Relaxed structures: Fm-3m KBr(100) on F-43m BN(110)

4 cells of KBr(100) on 9 of BN(110), with [001] along [1-11]; the film is strained by +1.3% and −4.5% in the plane and +0.5% along its normal. The learned potential PET-MAD placed the film on the substrate, for up to three pairs of terminations. DFT then relaxed up to 6 Å on each side of the interface, with the rest of the substrate held and the rest of the film rigid, and the same atoms of each slab alone.

The strained slab of Fm-3m KBr(100) alone (24 Br and 24 K atoms), relaxed in r2SCAN+rVV10:
48
Lattice="-5.1061 3.6106 0 -7.6592 -10.8317 0 0 0 30.24" pbc="T T F"
K -8.267 -7.929 6.937
Br -10.823 -6.119 6.894
Br -6.348 -5.221 6.906
K -8.9 -3.414 6.92
K -4.432 -2.513 6.938
Br -6.984 -0.709 6.898
Br -2.52 0.191 6.897
K -5.069 1.999 6.92
Br -8.265 -7.927 10.201
K -10.812 -6.115 10.183
K -6.336 -5.221 10.189
Br -8.893 -3.41 10.191
Br -4.426 -2.508 10.2
K -6.98 -0.702 10.185
K -2.509 0.206 10.183
Br -5.069 2.003 10.194
K -8.26 -7.926 13.477
Br -10.813 -6.121 13.477
Br -6.345 -5.218 13.477
K -8.898 -3.413 13.477
K -4.43 -2.51 13.477
Br -6.983 -0.705 13.477
Br -2.515 0.198 13.477
K -5.069 2.003 13.477
Br -8.26 -7.926 16.767
K -10.813 -6.121 16.767
K -6.345 -5.218 16.767
Br -8.898 -3.413 16.767
Br -4.43 -2.51 16.767
K -6.983 -0.705 16.767
K -2.515 0.198 16.767
Br -5.069 2.003 16.767
K -8.248 -7.919 20.061
Br -10.817 -6.126 20.053
Br -6.349 -5.223 20.053
K -8.887 -3.405 20.061
K -4.419 -2.503 20.061
Br -6.988 -0.71 20.053
Br -2.52 0.193 20.053
K -5.057 2.011 20.061
Br -8.26 -7.931 23.346
K -10.812 -6.123 23.331
K -6.344 -5.22 23.331
Br -8.899 -3.418 23.346
Br -4.431 -2.515 23.346
K -6.982 -0.707 23.331
K -2.515 0.195 23.331
Br -5.069 1.998 23.346
